Relaxed structures from a DFT study of Bi on O's site in free-standing monolayer BiOCl

They can include metastable forms and reference structures, such as a clean host or a free molecule. Learned potentials proposed many of the starting structures, and made any amorphous part.

A slab (Bi51Cl50O49, charge +1), relaxed in rev-vdW-DF2:
150
Lattice="19.3842 0 0 0 19.3842 0 0 0 21" pbc="T T F"
Cl 15.277 18.498 7.388
Cl 15.572 4.111 7.942
Cl 0.314 4.247 7.907
Cl 4.044 4.12 8.029
Cl 19.342 19.275 8.012
Cl 7.732 0.027 8.12
Cl 11.571 3.919 8.073
Cl 15.443 15.223 8.08
Cl 0.049 15.399 8.106
Cl 11.556 15.411 8.095
Cl 7.731 15.485 8.144
Cl 3.901 19.36 8.104
Cl 11.52 19.369 8.063
Cl 7.762 3.906 8.154
Cl 11.648 7.742 8.167
Cl 15.577 7.748 8.18
Cl 0.042 7.82 8.201
Cl 3.927 7.829 8.19
Cl 7.765 7.776 8.183
Cl 15.504 11.538 8.161
Cl 0.019 11.61 8.177
Cl 3.891 11.641 8.178
Cl 7.754 11.611 8.175
Cl 11.614 11.55 8.162
Cl 3.879 15.504 8.168
Bi 16.407 1.47 8.481
Bi 2.274 2.223 9.228
Bi 17.345 17.248 9.334
Bi 13.269 1.992 9.427
Bi 13.464 17.305 9.408
Bi 5.892 1.942 9.528
Bi 9.61 1.938 9.516
Bi 13.575 5.846 9.519
Bi 17.557 5.822 9.544
Bi 9.668 13.533 9.548
Bi 13.534 13.483 9.527
Bi 17.422 13.492 9.528
Bi 1.936 13.601 9.543
Bi 5.79 17.43 9.523
Bi 9.64 17.415 9.513
Bi 1.874 17.503 9.546
Bi 9.686 5.834 9.571
Bi 2 5.933 9.567
Bi 5.855 5.883 9.584
Bi 5.837 9.733 9.582
Bi 9.691 9.684 9.576
Bi 13.575 9.672 9.561
Bi 17.455 9.683 9.559
Bi 1.978 9.754 9.581
Bi 5.804 13.579 9.555
Bi 18.794 1.915 10.023
O 16.89 19.273 10.072
O 15.401 2.005 10.433
O 13.527 19.347 10.572
O 13.504 3.875 10.717
O 15.398 17.253 10.666
O 1.9 0.019 10.812
O 5.818 0.013 10.788
O 7.748 1.945 10.824
O 11.573 1.934 10.776
O 3.913 1.978 10.761
O 2.003 3.931 10.76
O 5.839 3.896 10.822
O 9.686 3.883 10.819
O 15.59 5.747 10.757
O 11.632 5.831 10.819
O 13.611 7.711 10.842
O 11.586 13.508 10.837
O 15.472 13.507 10.805
O -0.001 13.57 10.828
O 3.871 13.592 10.839
O 7.751 13.562 10.847
O 13.484 15.407 10.776
O 17.41 15.43 10.787
O 1.9 15.549 10.819
O 5.819 15.514 10.824
O 9.67 15.485 10.805
O 7.741 17.441 10.814
O 11.583 17.403 10.772
O 3.868 17.462 10.796
O 19.264 17.481 10.768
O 9.664 19.373 10.782
O 17.725 3.869 10.855
O 7.772 5.839 10.879
O 0.1 5.918 10.917
O 3.934 5.872 10.886
O 17.49 7.746 10.851
O 1.987 7.849 10.907
O 5.842 7.804 10.887
O 9.695 7.756 10.876
O 0.013 9.735 10.856
O 3.913 9.74 10.88
O 7.763 9.701 10.878
O 11.643 9.651 10.853
O 15.519 9.66 10.855
O 9.686 11.601 10.859
O 13.557 11.579 10.853
O 17.44 11.617 10.859
O 1.949 11.657 10.868
O 5.825 11.66 10.868
Bi 15.455 19.317 11.755
Bi 15.562 3.747 11.897
Bi 3.853 0.016 12.04
Bi 15.44 15.455 12.047
Bi 11.607 19.315 12.036
Bi 3.93 3.908 12.078
Bi 7.77 3.899 12.136
Bi 11.638 3.901 12.103
Bi 11.641 7.744 12.135
Bi 15.53 7.724 12.092
Bi 7.753 11.645 12.148
Bi 11.618 11.606 12.138
Bi 15.501 11.606 12.133
Bi 0.007 11.692 12.141
Bi 3.883 11.688 12.147
Bi 3.847 15.54 12.11
Bi 7.732 15.5 12.105
Bi 11.595 15.456 12.083
Bi 19.32 15.522 12.054
Bi 7.739 19.358 12.107
Bi 3.934 7.832 12.16
Bi 7.776 7.785 12.168
Bi 0.045 7.911 12.156
Bi 0.089 19.298 12.234
Bi 0.063 4.219 12.345
Cl 13.628 1.906 13.286
Cl 17.323 17.51 13.322
Cl 1.844 1.905 13.422
Cl 9.728 1.905 13.448
Cl 17.39 1.915 13.37
Cl 13.659 5.684 13.423
Cl 13.567 17.477 13.363
Cl 5.814 1.943 13.468
Cl 5.841 5.792 13.531
Cl 9.737 5.778 13.522
Cl 13.613 9.614 13.51
Cl 9.722 9.663 13.542
Cl 17.436 9.675 13.528
Cl 13.536 13.538 13.499
Cl 1.923 13.613 13.498
Cl 5.818 13.613 13.518
Cl 9.693 13.565 13.516
Cl 17.435 13.571 13.495
Cl 2.034 17.385 13.532
Cl 5.815 17.476 13.468
Cl 9.717 17.492 13.468
Cl 17.562 5.745 13.586
Cl 1.958 5.833 13.612
Cl 1.947 9.746 13.565
Cl 5.836 9.721 13.559

A slab (Bi51Cl50O49, net moment 1 μB), relaxed in rev-vdW-DF2:
150
Lattice="19.3842 0 0 0 19.3842 0 0 0 21" pbc="T T F"
Cl 15.218 18.841 7.503
Cl 4.155 4.364 7.596
Cl 0.254 4.134 7.738
Cl 15.52 4.061 7.834
Cl 19.204 19.131 7.77
Cl 7.803 3.909 7.917
Cl 11.595 3.891 7.877
Cl 7.782 7.813 7.948
Cl 11.628 7.79 7.949
Cl 11.595 15.442 7.936
Cl 7.754 15.472 7.95
Cl 3.861 19.239 7.891
Cl 7.769 19.382 7.892
Cl 11.559 19.358 7.9
Cl 15.52 7.799 7.982
Cl 0.006 7.862 7.989
Cl 3.933 7.912 7.965
Cl 0.003 11.633 8.013
Cl 7.761 11.646 7.972
Cl 11.623 11.605 7.968
Cl 15.516 11.589 7.989
Cl 3.87 11.669 7.993
Cl 15.454 15.333 7.952
Cl 0.015 15.398 7.992
Cl 3.869 15.471 7.997
Bi 16.833 1.588 8.635
Bi 2.434 2.3 8.739
Bi 5.937 1.911 9.286
Bi 9.672 1.941 9.295
Bi 13.395 1.976 9.256
Bi 9.688 5.841 9.348
Bi 1.981 5.937 9.315
Bi 5.854 5.898 9.316
Bi 13.553 5.871 9.32
Bi 17.406 17.314 9.295
Bi 5.823 17.394 9.333
Bi 9.683 17.421 9.339
Bi 13.523 17.354 9.288
Bi 17.489 5.835 9.403
Bi 1.968 9.746 9.394
Bi 5.836 9.739 9.389
Bi 9.693 9.708 9.378
Bi 13.563 9.697 9.378
Bi 17.448 9.688 9.392
Bi 9.687 13.547 9.374
Bi 13.547 13.519 9.379
Bi 17.422 13.518 9.392
Bi 1.942 13.581 9.402
Bi 5.82 13.565 9.385
Bi 1.896 17.44 9.439
Bi 19.301 1.855 10.134
O 17.098 19.327 10.179
O 2.184 3.934 10.304
O 3.914 1.892 10.449
O 15.45 2.009 10.381
O 5.865 -0.002 10.549
O 5.822 3.888 10.525
O 13.505 3.884 10.523
O 13.556 19.375 10.482
O 9.681 0.001 10.587
O 7.759 1.946 10.581
O 11.61 1.934 10.568
O 9.695 3.879 10.591
O 7.781 5.841 10.642
O 11.618 5.84 10.621
O 15.468 5.84 10.591
O 3.949 5.916 10.617
O 9.691 7.769 10.649
O 13.552 7.765 10.648
O 13.515 15.432 10.647
O 9.692 15.492 10.637
O 15.426 17.325 10.59
O 3.933 17.415 10.624
O 7.765 17.427 10.626
O 11.599 17.421 10.623
O 0.1 5.861 10.689
O 17.468 7.739 10.687
O 1.975 7.838 10.694
O 5.86 7.826 10.666
O 0.003 9.714 10.684
O 3.909 9.738 10.677
O 7.777 9.721 10.678
O 11.622 9.691 10.665
O 15.505 9.68 10.673
O 1.944 11.643 10.704
O 9.693 11.627 10.675
O 13.557 11.601 10.686
O 17.44 11.62 10.699
O 5.83 11.658 10.693
O 11.605 13.534 10.671
O 15.475 13.523 10.667
O -0.002 13.557 10.69
O 3.882 13.577 10.678
O 7.768 13.563 10.667
O 17.412 15.427 10.69
O 1.918 15.525 10.708
O 5.846 15.491 10.653
O 19.275 17.426 10.705
O 17.48 4.082 10.776
O 1.935 19.169 10.829
Bi 3.888 3.889 11.749
Bi 15.487 19.367 11.698
Bi 3.914 0.017 11.835
Bi 15.488 3.846 11.788
Bi 7.75 3.905 11.884
Bi 11.619 3.896 11.882
Bi 15.489 7.748 11.927
Bi 3.934 7.793 11.94
Bi 7.771 7.779 11.942
Bi 11.622 7.758 11.932
Bi 7.762 15.502 11.931
Bi 11.61 15.482 11.927
Bi 15.445 15.471 11.927
Bi 7.767 19.368 11.889
Bi 11.63 19.353 11.865
Bi 0.054 7.837 11.951
Bi 0.002 11.637 11.982
Bi 7.766 11.642 11.964
Bi 11.618 11.619 11.96
Bi 15.497 11.61 11.966
Bi 3.889 11.656 11.972
Bi 19.328 15.448 11.952
Bi 3.897 15.515 11.953
Bi 19.224 4.143 12.18
Bi 0.2 19.145 12.253
Cl 9.7 1.936 13.247
Cl 13.554 1.917 13.187
Cl 5.845 1.968 13.227
Cl 1.949 1.874 13.279
Cl 17.412 2.02 13.255
Cl 2.027 5.803 13.312
Cl 5.845 5.789 13.28
Cl 9.7 5.77 13.311
Cl 13.555 5.773 13.278
Cl 5.86 17.47 13.297
Cl 9.702 17.498 13.304
Cl 13.542 17.482 13.254
Cl 17.316 17.477 13.28
Cl 13.572 9.65 13.352
Cl 1.942 9.715 13.381
Cl 5.845 9.712 13.371
Cl 9.703 9.679 13.362
Cl 17.441 9.68 13.354
Cl 13.539 13.547 13.361
Cl 17.433 13.546 13.375
Cl 1.941 13.567 13.358
Cl 5.831 13.599 13.36
Cl 9.695 13.576 13.359
Cl 17.406 5.884 13.466
Cl 2.082 17.311 13.497

A slab (Bi51Cl50O49, charge -1), relaxed in rev-vdW-DF2:
150
Lattice="19.3842 0 0 0 19.3842 0 0 0 21" pbc="T T F"
Cl 4.147 4.232 7.502
Cl 15.238 19.028 7.503
Cl 11.606 3.881 7.736
Cl 0.186 4.023 7.7
Cl 19.2 19.238 7.703
Cl 7.779 19.382 7.736
Cl 7.795 3.896 7.764
Cl 15.502 4.052 7.786
Cl 7.761 7.797 7.772
Cl 11.613 7.796 7.772
Cl 3.904 7.871 7.814
Cl 7.755 11.639 7.785
Cl 11.629 11.621 7.786
Cl 15.544 11.608 7.83
Cl 3.841 11.653 7.829
Cl 15.479 15.39 7.814
Cl 7.772 15.464 7.772
Cl 11.623 15.464 7.772
Cl 3.885 19.21 7.786
Cl 11.589 19.366 7.764
Cl 15.521 7.804 7.853
Cl 19.359 7.835 7.875
Cl -0.001 11.631 7.877
Cl 0.024 15.426 7.874
Cl 3.864 15.458 7.852
Bi 17.085 1.668 8.736
Bi 2.3 2.21 8.736
Bi 9.692 1.938 9.143
Bi 5.899 1.887 9.157
Bi 13.485 1.99 9.158
Bi 9.681 5.836 9.183
Bi 1.958 5.902 9.221
Bi 5.826 5.868 9.16
Bi 13.546 5.878 9.195
Bi 5.83 9.723 9.228
Bi 9.689 9.712 9.202
Bi 13.554 9.704 9.23
Bi 9.695 13.55 9.202
Bi 13.554 13.539 9.229
Bi 5.83 13.558 9.228
Bi 5.838 17.384 9.194
Bi 9.704 17.425 9.182
Bi 13.559 17.395 9.16
Bi 17.426 17.36 9.221
Bi 1.957 9.726 9.264
Bi 17.431 9.688 9.273
Bi 17.427 13.535 9.263
Bi 1.953 13.574 9.272
Bi 17.457 5.836 9.368
Bi 1.927 17.426 9.367
O 2.27 3.934 10.159
O 17.115 19.328 10.159
O 9.692 0.002 10.434
O 13.575 0.003 10.391
O 3.913 1.841 10.375
O 7.76 1.943 10.43
O 11.624 1.935 10.43
O 15.472 2.036 10.375
O 5.809 3.875 10.391
O 9.693 3.875 10.434
O 13.494 3.902 10.417
O 5.891 19.359 10.416
Bi 0 1.94 10.503
O 7.771 5.829 10.474
O 11.595 5.844 10.477
O 3.948 5.922 10.491
O 15.4 5.887 10.507
O 5.859 7.819 10.5
O 9.677 7.772 10.467
O 13.503 7.799 10.497
O 3.905 9.728 10.519
O 7.774 9.72 10.501
O 11.602 9.712 10.494
O 15.493 9.71 10.523
O 5.833 11.645 10.528
O 9.692 11.63 10.498
O 13.551 11.616 10.529
O 7.782 13.549 10.494
O 11.61 13.541 10.501
O 15.479 13.534 10.52
O 3.891 13.552 10.522
O 13.524 15.442 10.5
O 5.881 15.463 10.496
O 9.707 15.489 10.467
O 15.436 17.34 10.49
O 3.984 17.374 10.505
O 7.79 17.417 10.476
O 11.612 17.432 10.474
O 0.097 5.851 10.625
O 17.448 7.748 10.606
O 1.963 7.829 10.581
O 19.38 9.699 10.567
O 1.936 11.63 10.562
O 17.448 11.632 10.562
O 0.004 13.563 10.566
O 17.421 15.433 10.581
O 1.937 15.513 10.605
O 19.288 17.41 10.623
O 17.388 4.21 10.842
O 1.997 19.052 10.839
Bi 15.487 0.013 11.63
Bi 3.897 3.866 11.63
Bi 7.749 3.892 11.724
Bi 11.596 3.895 11.733
Bi 7.788 19.366 11.732
Bi 11.635 19.369 11.724
Bi 15.42 3.898 11.778
Bi 0.051 7.839 11.841
Bi 3.94 7.777 11.801
Bi 7.765 7.768 11.766
Bi 11.599 7.769 11.767
Bi 15.454 7.766 11.836
Bi 3.898 11.643 11.813
Bi 7.773 11.634 11.793
Bi 11.611 11.628 11.793
Bi 15.486 11.62 11.814
Bi 19.334 15.424 11.839
Bi 3.93 15.496 11.834
Bi 7.785 15.493 11.767
Bi 11.619 15.493 11.766
Bi 15.445 15.485 11.801
Bi 3.964 19.365 11.777
Bi 0 11.631 11.853
Bi 19.112 4.242 12.265
Bi 0.273 19.021 12.264
Cl 9.692 1.939 13.119
Cl 13.487 1.915 13.123
Cl 5.896 1.963 13.122
Cl 5.865 5.802 13.143
Cl 13.518 17.459 13.144
Cl 2.114 5.821 13.212
Cl 9.669 5.78 13.166
Cl 13.45 5.844 13.183
Cl 5.857 9.709 13.224
Cl 9.682 9.694 13.21
Cl 13.526 9.7 13.224
Cl 17.426 9.734 13.232
Cl 1.958 13.528 13.232
Cl 5.859 13.561 13.223
Cl 9.702 13.567 13.21
Cl 13.526 13.552 13.224
Cl 5.935 17.417 13.182
Cl 17.27 17.439 13.211
Cl 9.714 17.482 13.166
Cl 2.089 1.748 13.3
Cl 17.295 2.125 13.299
Cl 1.941 9.718 13.261
Cl 17.442 13.546 13.26
Cl 17.09 6.085 13.498
Cl 2.296 17.178 13.496

A slab (Bi51Cl50O49, charge -2, net moment 1 μB), relaxed in rev-vdW-DF2:
150
Lattice="19.3842 0 0 0 19.3842 0 0 0 21" pbc="T T F"
Cl 3.957 4.754 7.254
Cl 0.015 4.388 7.792
Cl 15.21 19.053 7.834
Cl 19.023 19.152 7.818
Cl 11.586 3.872 8.032
Cl 15.472 4.055 8.019
Cl 3.931 19.116 8
Cl 7.751 3.872 8.063
Cl 7.763 7.81 8.05
Cl 11.606 7.791 8.059
Cl 15.491 7.826 8.098
Cl 3.914 8.042 8.054
Cl 19.354 7.963 8.084
Cl 11.629 11.622 8.093
Cl 15.516 11.633 8.116
Cl 3.877 11.71 8.138
Cl 7.775 11.656 8.101
Cl 7.801 15.45 8.109
Cl 15.454 15.401 8.108
Cl 11.616 15.462 8.089
Cl 7.807 19.322 8.072
Cl 11.568 19.362 8.079
Cl 0.005 11.688 8.155
Cl 0.018 15.431 8.16
Cl 3.899 15.44 8.164
Bi 2.767 2.466 8.335
Bi 17.156 1.686 9.067
Bi 1.989 5.986 9.337
Bi 5.843 5.91 9.438
Bi 5.825 1.811 9.529
Bi 9.662 1.928 9.48
Bi 13.496 1.961 9.451
Bi 9.685 5.822 9.48
Bi 17.492 5.821 9.504
Bi 13.563 5.864 9.471
Bi 9.702 9.709 9.522
Bi 13.573 9.702 9.528
Bi 5.831 9.756 9.533
Bi 9.712 13.548 9.549
Bi 13.569 13.543 9.55
Bi 9.71 17.417 9.537
Bi 13.559 17.396 9.482
Bi 17.448 17.382 9.496
Bi 17.448 9.708 9.555
Bi 1.95 9.775 9.551
Bi 1.952 13.597 9.601
Bi 5.839 13.564 9.586
Bi 17.444 13.56 9.58
Bi 5.876 17.349 9.569
Bi 1.998 17.43 9.677
O 2.539 3.952 10.017
Bi 0.457 1.96 10.223
O 17.231 19.356 10.529
O 5.774 3.9 10.632
O 13.564 0.009 10.708
O 11.624 1.94 10.736
O 15.471 2 10.669
O 9.681 3.882 10.746
O 13.524 3.893 10.704
O 7.746 5.835 10.743
O 3.929 5.999 10.693
O 9.692 0.004 10.782
O 7.752 1.931 10.798
O 0.115 5.84 10.764
O 11.606 5.829 10.758
O 15.432 5.864 10.759
O 5.87 7.825 10.765
O 9.684 7.756 10.768
O 13.526 7.781 10.778
O 17.464 7.759 10.826
O 1.948 7.869 10.814
O 7.787 9.723 10.817
O 11.618 9.697 10.804
O 15.502 9.71 10.81
O 19.373 9.732 10.844
O 3.911 9.752 10.814
O 9.714 11.618 10.829
O 13.561 11.609 10.837
O 7.807 13.539 10.845
O 11.632 13.535 10.841
O 15.483 13.542 10.834
O 9.731 15.475 10.82
O 13.532 15.454 10.818
O 4.007 17.334 10.841
O 11.62 17.437 10.821
O 15.438 17.375 10.791
O 19.31 17.425 10.842
O 5.907 19.279 10.799
O 4.05 1.783 10.9
O 17.408 4.062 10.87
O 17.446 11.648 10.863
O 1.942 11.657 10.883
O 5.844 11.654 10.87
O 0.003 13.584 10.877
O 3.897 13.567 10.866
O 5.906 15.448 10.877
O 1.948 15.523 10.917
O 17.419 15.458 10.875
O 7.824 17.392 10.852
O 2.081 19.012 11.159
Bi 3.857 3.836 11.785
Bi 15.514 0.014 11.937
Bi 7.725 3.887 12.025
Bi 11.617 3.89 12.024
Bi 15.482 3.898 11.984
Bi 11.655 19.38 12.048
Bi 15.505 7.741 12.084
Bi 0.045 7.79 12.065
Bi 3.905 7.769 12.053
Bi 7.761 7.764 12.058
Bi 11.626 7.752 12.056
Bi 3.894 11.641 12.139
Bi 7.788 11.62 12.126
Bi 11.636 11.613 12.113
Bi 15.501 11.619 12.114
Bi 7.81 15.474 12.138
Bi 11.646 15.49 12.102
Bi 15.475 15.507 12.109
Bi 19.345 15.504 12.147
Bi 7.803 19.364 12.099
Bi 19.2 4.06 12.218
Bi 19.38 11.643 12.153
Bi 3.914 15.502 12.19
Bi 3.978 19.366 12.182
Bi 0.183 19.258 12.297
Cl 13.525 1.941 13.435
Cl 17.456 1.996 13.396
Cl 2.017 5.838 13.402
Cl 5.821 5.811 13.406
Cl 5.95 2 13.521
Cl 9.702 1.974 13.452
Cl 9.659 5.772 13.463
Cl 13.493 5.822 13.465
Cl 5.865 9.69 13.532
Cl 9.7 9.659 13.531
Cl 13.545 9.667 13.527
Cl 17.428 9.71 13.525
Cl 17.283 17.414 13.503
Cl 9.745 17.48 13.532
Cl 13.531 17.472 13.482
Cl 2.011 1.795 13.557
Cl 17.208 6.002 13.626
Cl 1.926 9.709 13.55
Cl 1.947 13.53 13.562
Cl 5.871 13.535 13.58
Cl 9.735 13.536 13.569
Cl 13.547 13.542 13.556
Cl 17.43 13.558 13.571
Cl 5.961 17.354 13.582
Cl 2.092 17.172 13.746
